Relaxed structures from a DFT study of Sb on W's site at the 1/2⟨111⟩ edge dislocation in W (Im-3m)

They can include metastable forms and reference structures, such as a clean host or a free molecule. Learned potentials proposed many of the starting structures, and made any amorphous part.

The defect in the dipole's cell (SbW608), relaxed in PBEsol with the first 430 atoms held:
609
Lattice="39.8148 0 0 0.4843 31.2347 -2.5757 0 0 7.7272" pbc="T T T"
W 19.298 15.622 -1.289
W 0.711 15.689 -1.291
W 3.355 15.82 -1.294
W 16.659 15.759 -1.286
W 6.01 15.929 -1.294
W 14.012 15.882 -1.284
W 8.679 15.984 -1.291
W 11.351 15.967 -1.287
W 0.592 20.234 -1.29
W 3.272 20.339 -1.292
W 16.762 20.297 -1.286
W 5.967 20.417 -1.292
W 11.377 20.444 -1.288
W 14.076 20.389 -1.286
W 8.672 20.455 -1.29
W 0.388 24.712 -1.285
W 3.152 24.807 -1.289
W 16.925 24.777 -1.291
W 5.909 24.88 -1.291
W 8.663 24.918 -1.29
W 11.415 24.911 -1.289
W 14.168 24.861 -1.289
W 40.011 29.091 -1.287
W 3.028 29.21 -1.289
W 17.08 29.177 -1.29
W 5.849 29.31 -1.29
W 14.257 29.289 -1.29
W 8.653 29.368 -1.291
W 11.45 29.361 -1.29
W 5.374 9.097 -0.057
W 7.901 9.272 -0.063
W 0.574 0.068 -0.001
W 17.627 0.074 -0.002
W 3.426 0.197 -0.001
W 14.772 0.211 -0.003
W 6.273 0.311 -0.003
W 11.928 0.324 0
W 9.102 0.365 -0.002
W 26.237 4.12 -0.001
W 29.012 4.095 0
W 31.789 4.123 0.001
W 23.455 4.192 0
W 34.573 4.195 0
W 20.657 4.295 0.002
W 37.372 4.295 -0.003
W 0.37 4.408 -0.006
W 17.84 4.415 0.005
W 3.21 4.536 -0.01
W 14.991 4.553 0.006
W 6.105 4.687 -0.01
W 12.079 4.715 -0.001
W 9.093 4.819 0
W 23.569 8.638 -0.002
W 26.292 8.576 -0.002
W 29.019 8.553 -0.001
W 31.748 8.574 0.001
W 34.474 8.634 0.002
W 20.855 8.729 0.001
W 37.193 8.722 -0.002
W 18.154 8.838 0.008
W 39.901 8.827 -0.008
W 2.76 8.949 -0.023
W 15.489 8.968 0.026
W 10.375 9.293 0.041
W 29.024 13.022 -0.001
W 31.713 13.048 0.002
W 23.664 13.137 -0.005
W 26.338 13.055 -0.004
W 34.39 13.124 0.003
W 37.052 13.234 0.002
W 21.007 13.252 -0.003
W 18.364 13.384 -0.001
W 39.701 13.363 0
W 2.523 13.502 -0.004
W 15.731 13.528 0.002
W 5.157 13.643 -0.005
W 7.801 13.742 -0.004
W 13.098 13.666 0.002
W 10.452 13.753 0
W 18.472 17.949 0.001
W 39.592 17.923 -0.003
W 2.43 18.047 -0.005
W 5.097 18.148 -0.005
W 15.82 18.071 0.002
W 7.779 18.21 -0.003
W 10.468 18.217 0
W 13.151 18.166 0.002
W 39.41 22.452 0.003
W 2.308 22.552 -0.002
W 5.031 22.632 -0.004
W 15.933 22.578 -0.001
W 7.758 22.681 -0.003
W 10.486 22.687 -0.001
W 13.212 22.651 0
W 39.164 26.873 0.003
W 2.158 26.983 0
W 16.072 27.02 -0.002
W 4.952 27.076 -0.002
W 7.733 27.134 -0.003
W 10.508 27.145 -0.002
W 13.285 27.104 -0.001
W 38.972 31.217 -0.001
W 12.895 9.13 0.063
W 7.845 6.914 1.249
W 36.509 2.071 1.286
W 19.623 2.152 1.289
W 39.346 2.193 1.285
W 2.385 2.325 1.284
W 16.77 2.29 1.288
W 13.895 2.44 1.286
W 5.261 2.468 1.286
W 8.141 2.579 1.282
W 11.014 2.568 1.288
W 28.098 6.325 1.287
W 30.85 6.332 1.288
W 22.591 6.436 1.289
W 25.346 6.362 1.287
W 33.605 6.383 1.288
W 19.829 6.534 1.292
W 36.365 6.465 1.286
W 17.058 6.646 1.3
W 39.13 6.564 1.281
W 2.091 6.674 1.271
W 4.908 6.789 1.259
W 14.248 6.765 1.31
W 11.331 6.902 1.325
W 25.418 10.831 1.284
W 28.12 10.79 1.286
W 30.826 10.796 1.288
W 33.528 10.847 1.29
W 22.728 10.913 1.284
W 36.219 10.936 1.29
W 20.054 11.022 1.287
W 38.894 11.047 1.287
W 17.401 11.149 1.293
W 1.731 11.175 1.279
W 4.355 11.326 1.27
W 14.775 11.3 1.302
W 6.958 11.479 1.267
W 9.565 11.543 1.288
W 12.173 11.461 1.306
W 36.124 15.464 1.291
W 20.178 15.576 1.285
W 38.766 15.598 1.287
W 1.592 15.734 1.284
W 17.539 15.714 1.289
W 14.896 15.844 1.292
W 4.239 15.86 1.281
W 12.24 15.945 1.29
W 6.899 15.955 1.283
W 9.57 15.986 1.287
W 38.631 20.154 1.289
W 1.483 20.271 1.284
W 17.653 20.261 1.288
W 4.169 20.369 1.283
W 6.868 20.435 1.285
W 12.278 20.431 1.289
W 14.973 20.361 1.29
W 9.574 20.457 1.287
W 1.309 24.746 1.289
W 4.072 24.835 1.286
W 15.086 24.836 1.286
W 6.828 24.898 1.285
W 9.58 24.921 1.286
W 12.332 24.899 1.287
W 1.141 29.131 1.288
W 18.025 29.135 1.285
W 3.97 29.246 1.286
W 6.786 29.336 1.285
W 12.383 29.343 1.285
W 15.196 29.255 1.286
W 9.586 29.374 1.285
W 3.644 8.994 2.544
W 6.228 9.16 2.504
W 8.746 9.3 2.54
W 18.579 0.028 2.575
W 1.525 0.112 2.575
W 4.377 0.238 2.574
W 15.724 0.166 2.573
W 7.218 0.338 2.571
W 12.874 0.291 2.574
W 10.042 0.362 2.574
W 27.163 4.106 2.575
W 29.937 4.099 2.576
W 32.716 4.143 2.576
W 24.384 4.164 2.575
W 35.505 4.226 2.575
W 21.591 4.258 2.577
W 38.308 4.331 2.572
W 1.313 4.449 2.568
W 18.781 4.373 2.579
W 15.946 4.505 2.583
W 4.167 4.583 2.566
W 7.089 4.737 2.574
W 13.058 4.661 2.581
W 10.076 4.81 2.566
W 24.476 8.614 2.573
W 27.2 8.563 2.574
W 29.928 8.555 2.576
W 32.656 8.59 2.577
W 21.758 8.696 2.575
W 35.381 8.661 2.577
W 19.052 8.8 2.581
W 38.098 8.755 2.572
W 0.982 8.865 2.564
W 16.375 8.921 2.593
W 13.754 9.07 2.625
W 11.222 9.255 2.642
W 27.232 13.038 2.573
W 29.921 13.024 2.576
W 24.554 13.105 2.571
W 32.607 13.068 2.578
W 21.891 13.211 2.572
W 35.28 13.158 2.579
W 19.244 13.339 2.574
W 37.936 13.276 2.577
W 0.766 13.408 2.574
W 16.608 13.479 2.577
W 3.401 13.55 2.571
W 13.976 13.623 2.578
W 6.037 13.683 2.571
W 11.336 13.732 2.577
W 8.685 13.758 2.573
W 37.831 17.834 2.575
W 19.353 17.905 2.576
W 0.66 17.966 2.572
W 16.705 18.033 2.577
W 3.317 18.084 2.57
W 14.043 18.138 2.578
W 5.99 18.174 2.571
W 8.675 18.219 2.573
W 11.364 18.205 2.576
W 0.498 22.487 2.577
W 16.838 22.548 2.574
W 3.215 22.581 2.572
W 14.12 22.63 2.576
W 5.939 22.653 2.572
W 8.667 22.688 2.573
W 11.395 22.68 2.575
W 40.102 26.911 2.577
W 3.09 27.016 2.574
W 17.005 26.986 2.572
W 5.88 27.1 2.573
W 8.658 27.144 2.573
W 11.433 27.137 2.574
W 14.212 27.08 2.574
W 37.07 31.13 2.574
W 3.022 6.712 3.841
W 5.87 6.835 3.829
W 5.223 11.382 3.842
W 7.826 11.514 3.846
W 34.625 1.996 3.863
W 20.57 2.109 3.864
W 37.454 2.111 3.861
W 0.48 2.236 3.86
W 17.724 2.243 3.864
W 3.342 2.372 3.86
W 14.856 2.39 3.862
W 6.223 2.512 3.862
W 11.973 2.532 3.86
W 9.099 2.584 3.859
W 26.263 6.345 3.862
W 29.015 6.322 3.863
W 31.768 6.345 3.864
W 23.51 6.408 3.863
W 34.524 6.407 3.863
W 20.75 6.499 3.866
W 37.286 6.497 3.86
W 0.238 6.599 3.854
W 17.984 6.607 3.872
W 15.193 6.724 3.884
W 8.96 6.919 3.85
W 12.319 6.864 3.899
W 26.318 10.813 3.861
W 29.022 10.786 3.862
W 31.728 10.808 3.864
W 23.624 10.882 3.859
W 34.427 10.874 3.866
W 20.943 10.983 3.861
W 37.113 10.971 3.865
W 18.283 11.105 3.866
W 39.78 11.088 3.86
W 2.609 11.222 3.852
W 15.648 11.246 3.874
W 13.041 11.413 3.883
W 10.437 11.53 3.874
W 21.058 15.53 3.86
W 37.005 15.508 3.865
W 39.646 15.643 3.862
W 18.419 15.668 3.863
W 2.473 15.778 3.858
W 15.778 15.802 3.867
W 5.124 15.897 3.857
W 13.127 15.916 3.867
W 7.788 15.974 3.86
W 10.46 15.981 3.864
W 39.518 20.195 3.863
W 2.377 20.306 3.859
W 15.868 20.331 3.865
W 5.068 20.395 3.859
W 7.77 20.447 3.861
W 13.178 20.412 3.865
W 10.476 20.453 3.863
W 2.231 24.778 3.863
W 16.005 24.808 3.861
W 4.99 24.859 3.861
W 7.746 24.911 3.861
W 10.498 24.919 3.862
W 13.25 24.882 3.862
W 39.063 29.049 3.864
W 2.086 29.171 3.863
W 16.137 29.217 3.861
W 4.91 29.28 3.861
W 13.319 29.319 3.861
W 7.72 29.356 3.861
W 10.518 29.371 3.861
W 16.676 0.12 5.149
W 5.325 0.277 5.149
W 13.822 0.253 5.149
W 8.161 0.356 5.148
W 36.438 4.259 5.149
W 39.246 4.369 5.146
W 2.259 4.491 5.142
W 5.133 4.634 5.141
W 11.078 4.768 5.137
W 25.384 8.593 5.149
W 39.001 8.79 5.146
W 1.873 8.905 5.135
W 4.513 9.043 5.108
W 7.064 9.223 5.073
W 28.128 13.027 5.149
W 25.445 13.078 5.147
W 22.777 13.173 5.147
W 20.125 13.295 5.148
W 1.645 13.455 5.149
W 4.278 13.598 5.146
W 6.918 13.717 5.147
W 38.711 17.879 5.149
W 1.544 18.008 5.147
W 4.206 18.118 5.146
W 6.884 18.195 5.147
W 4.122 22.608 5.147
W 6.848 22.669 5.148
W 6.806 27.119 5.148
W 9.583 27.148 5.149
W 15.141 27.052 5.149
W 39.438 0.025 5.15
W 2.475 0.155 5.151
W 10.984 0.347 5.151
W 25.311 4.14 5.151
W 28.088 4.098 5.151
W 30.863 4.108 5.152
W 22.524 4.224 5.152
W 33.644 4.167 5.151
W 19.72 4.334 5.154
W 16.896 4.459 5.158
W 14.028 4.606 5.156
W 8.095 4.783 5.159
W 28.11 8.556 5.15
W 30.838 8.562 5.152
W 33.565 8.611 5.153
W 22.663 8.666 5.15
W 36.287 8.69 5.151
W 19.952 8.763 5.154
W 17.263 8.878 5.163
W 14.616 9.017 5.187
W 12.057 9.2 5.225
W 9.556 9.3 5.156
W 30.817 13.033 5.152
W 33.499 13.094 5.154
W 36.167 13.195 5.154
W 38.819 13.319 5.152
W 17.486 13.431 5.151
W 14.854 13.577 5.154
W 12.218 13.703 5.154
W 9.568 13.762 5.15
W 17.589 17.992 5.153
W 14.932 18.106 5.154
W 9.572 18.221 5.15
W 12.259 18.189 5.153
W 1.403 22.52 5.151
W 15.027 22.606 5.151
W 9.577 22.69 5.15
W 12.304 22.668 5.151
W 1.223 26.947 5.152
W 4.022 27.047 5.15
W 12.358 27.123 5.15
W 38.021 31.173 5.15
W 35.567 2.032 6.438
W 21.515 2.067 6.44
W 18.675 2.197 6.44
W 38.399 2.151 6.436
W 1.431 2.28 6.436
W 15.814 2.339 6.439
W 4.301 2.42 6.437
W 12.933 2.49 6.436
W 7.182 2.55 6.436
W 10.057 2.582 6.439
W 27.181 6.332 6.438
W 29.933 6.325 6.439
W 24.428 6.383 6.439
W 32.686 6.362 6.44
W 35.444 6.435 6.438
W 21.671 6.467 6.441
W 38.208 6.53 6.435
W 1.163 6.636 6.426
W 18.907 6.569 6.446
W 3.961 6.749 6.413
W 6.849 6.882 6.393
W 27.219 10.799 6.437
W 29.924 10.788 6.439
W 32.629 10.825 6.441
W 21.835 10.947 6.436
W 24.52 10.855 6.435
W 35.324 10.903 6.442
W 38.005 11.008 6.439
W 0.849 11.131 6.433
W 19.167 11.063 6.44
W 16.523 11.196 6.447
W 3.483 11.273 6.424
W 6.089 11.435 6.417
W 8.694 11.537 6.429
W 35.241 15.422 6.443
W 21.938 15.485 6.435
W 37.886 15.553 6.44
W 16.128 6.685 6.456
W 13.293 6.811 6.466
W 10.273 6.922 6.451
W 13.906 11.357 6.457
W 11.304 11.501 6.455
W 27.278 19.732 -1.309
W 29.893 19.709 -1.272
W 32.502 19.81 -1.269
W 24.671 19.863 -1.308
W 22.06 20.038 -1.297
W 35.111 19.971 -1.278
W 37.747 20.11 -1.285
W 19.423 20.179 -1.29
Sb 28.507 24.341 -1.266
W 25.247 24.404 -1.314
W 31.861 24.36 -1.251
W 34.657 24.494 -1.266
W 22.463 24.555 -1.303
W 37.443 24.605 -1.279
W 19.682 24.675 -1.294
W 28.551 28.655 -1.286
W 31.438 28.712 -1.284
W 25.662 28.753 -1.288
W 34.314 28.838 -1.286
W 22.783 28.903 -1.288
W 19.921 29.047 -1.289
W 37.172 28.967 -1.286
W 26.375 17.532 -0.003
W 29.026 17.481 -0.001
W 31.677 17.529 0.003
W 34.317 17.646 0.003
W 23.738 17.659 -0.003
W 21.107 17.807 -0.001
W 36.95 17.787 0
W 29.008 21.942 -0.001
W 26.487 21.999 -0.047
W 23.946 22.208 -0.03
W 34.082 22.2 0.031
W 36.725 22.336 0.011
W 21.318 22.362 -0.011
W 18.639 22.48 -0.003
W 30.59 26.476 0.005
W 24.559 26.633 -0.007
W 33.503 26.631 0.013
W 21.698 26.784 -0.006
W 36.351 26.755 0.007
W 18.874 26.912 -0.003
W 27.615 30.889 -0.001
W 30.437 30.888 0.002
W 24.778 30.985 0.002
W 33.277 30.974 -0.001
W 21.922 31.123 0.001
W 36.125 31.093 -0.002
W 31.519 22.036 0.054
W 27.495 26.508 0.055
W 25.278 1.923 1.289
W 28.078 1.871 1.289
W 30.875 1.89 1.288
W 22.46 2.026 1.288
W 33.685 1.966 1.289
W 25.469 15.324 1.281
W 28.136 15.262 1.286
W 30.808 15.27 1.29
W 33.472 15.348 1.293
W 22.817 15.437 1.283
W 28.152 19.705 1.28
W 30.759 19.739 1.302
W 25.544 19.819 1.267
W 33.366 19.87 1.303
W 22.935 19.986 1.277
W 35.986 20.02 1.295
W 20.306 20.136 1.285
W 29.88 24.284 1.343
W 26.227 24.358 1.268
W 32.779 24.416 1.319
W 23.392 24.514 1.276
W 35.594 24.53 1.305
W 20.606 24.637 1.277
W 38.362 24.641 1.296
W 17.844 24.745 1.285
W 26.624 28.705 1.294
W 29.511 28.65 1.296
W 32.388 28.742 1.288
W 23.741 28.852 1.288
W 35.269 28.882 1.29
W 20.873 29.002 1.287
W 38.12 29.009 1.29
W 27.348 21.97 2.522
W 24.815 22.152 2.536
W 27.256 17.505 2.572
W 29.911 17.487 2.576
W 24.615 17.611 2.572
W 32.558 17.565 2.577
W 35.194 17.695 2.578
W 21.984 17.759 2.573
W 29.833 21.936 2.616
W 32.358 22.092 2.622
W 34.953 22.25 2.597
W 22.205 22.316 2.56
W 19.537 22.443 2.57
W 37.616 22.374 2.584
W 28.547 26.395 2.581
W 31.565 26.53 2.585
W 25.531 26.575 2.572
W 22.647 26.738 2.57
W 34.456 26.674 2.585
W 37.293 26.796 2.582
W 19.813 26.872 2.572
W 25.723 30.95 2.579
W 28.556 30.873 2.577
W 31.384 30.914 2.575
W 34.225 31.011 2.574
W 22.875 31.075 2.578
W 20.016 31.216 2.575
W 26.413 19.774 3.845
W 23.808 19.931 3.848
W 27.206 24.304 3.82
W 24.331 24.467 3.841
W 26.213 1.899 3.865
W 29.009 1.869 3.864
W 31.809 1.91 3.864
W 23.4 1.989 3.864
W 26.357 15.294 3.859
W 29.027 15.257 3.862
W 31.697 15.291 3.867
W 23.699 15.396 3.857
W 34.357 15.384 3.868
W 29.019 19.697 3.866
W 31.63 19.772 3.883
W 34.237 19.921 3.876
W 21.185 20.089 3.858
W 36.865 20.066 3.868
W 18.538 20.221 3.864
W 30.877 24.321 3.897
W 33.725 24.457 3.882
W 21.528 24.596 3.852
W 36.519 24.568 3.879
W 18.764 24.712 3.858
W 39.285 24.676 3.868
W 27.59 28.665 3.86
W 30.475 28.672 3.864
W 24.709 28.792 3.867
W 33.356 28.793 3.865
W 36.221 28.924 3.866
W 21.826 28.954 3.862
W 18.973 29.092 3.861
W 28.142 17.488 5.15
W 25.494 17.567 5.146
W 22.859 17.706 5.148
W 28.175 21.955 5.132
W 25.655 22.087 5.101
W 23.079 22.263 5.127
W 20.428 22.405 5.144
W 17.738 22.515 5.149
W 26.506 26.51 5.149
W 29.595 26.479 5.107
W 23.597 26.69 5.143
W 20.754 26.828 5.147
W 17.938 26.95 5.149
W 30.794 17.503 5.152
W 33.437 17.604 5.153
W 36.072 17.74 5.153
W 20.229 17.856 5.151
W 30.689 21.958 5.194
W 33.22 22.148 5.189
W 35.838 22.293 5.167
W 38.512 22.412 5.157
W 32.541 26.58 5.164
W 35.406 26.714 5.161
W 38.232 26.835 5.156
W 26.673 30.913 5.151
W 29.497 30.876 5.154
W 32.327 30.939 5.152
W 23.826 31.029 5.153
W 35.175 31.053 5.15
W 20.969 31.169 5.152
W 27.147 1.88 6.44
W 29.941 1.877 6.44
W 32.748 1.937 6.44
W 24.342 1.952 6.44
W 27.246 15.273 6.435
W 29.918 15.259 6.44
W 32.586 15.316 6.443
W 24.583 15.357 6.434
